Relaxed structures from a DFT study of the gas-phase protolysis RuCp2 + HI → RuCpI + CpH

They can include metastable forms and fragments. Learned potentials proposed many of the starting structures.

A free molecule (5 C, 5 H, 1 I and 1 Ru atoms, singlet), relaxed in ωB97X-D3(BJ):
12
pbc="F F F"
Ru 0.115 1.198 0.261
C -0.984 -0.248 -0.762
H -1.919 -0.042 -1.282
C -0.848 -0.599 0.625
H -1.66 -0.712 1.343
C 0.555 -0.744 0.901
H 0.995 -0.98 1.87
C 1.277 -0.499 -0.313
H 2.361 -0.505 -0.424
C 0.331 -0.191 -1.336
H 0.566 0.079 -2.365
I -0.79 3.242 1.482

The products' complex (10 C, 11 H, 1 I and 1 Ru atoms, singlet), relaxed in ωB97X-D3(BJ):
23
pbc="F F F"
Ru 0.13 0.062 0.299
C 0.828 -1.041 2.079
H 0.456 -0.833 3.08
C 1.96 -0.386 1.45
H 2.571 0.391 1.903
C 2.115 -0.922 0.155
H 2.871 -0.635 -0.574
C 1.057 -1.872 -0.046
H 0.897 -2.462 -0.948
C 0.296 -1.975 1.167
H -0.563 -2.623 1.337
C -0.23 0.287 -1.785
H 0.472 -0.173 -2.482
C -0.18 1.603 -1.265
H 0.581 2.331 -1.55
C -1.584 1.968 -0.8
H -2.232 2.275 -1.646
C -1.944 0.58 -0.285
H -2.813 0.362 0.338
C -1.357 -0.366 -1.16
H -1.654 -1.406 -1.302
I -0.067 2.087 2.066
H -1.611 2.748 -0.034
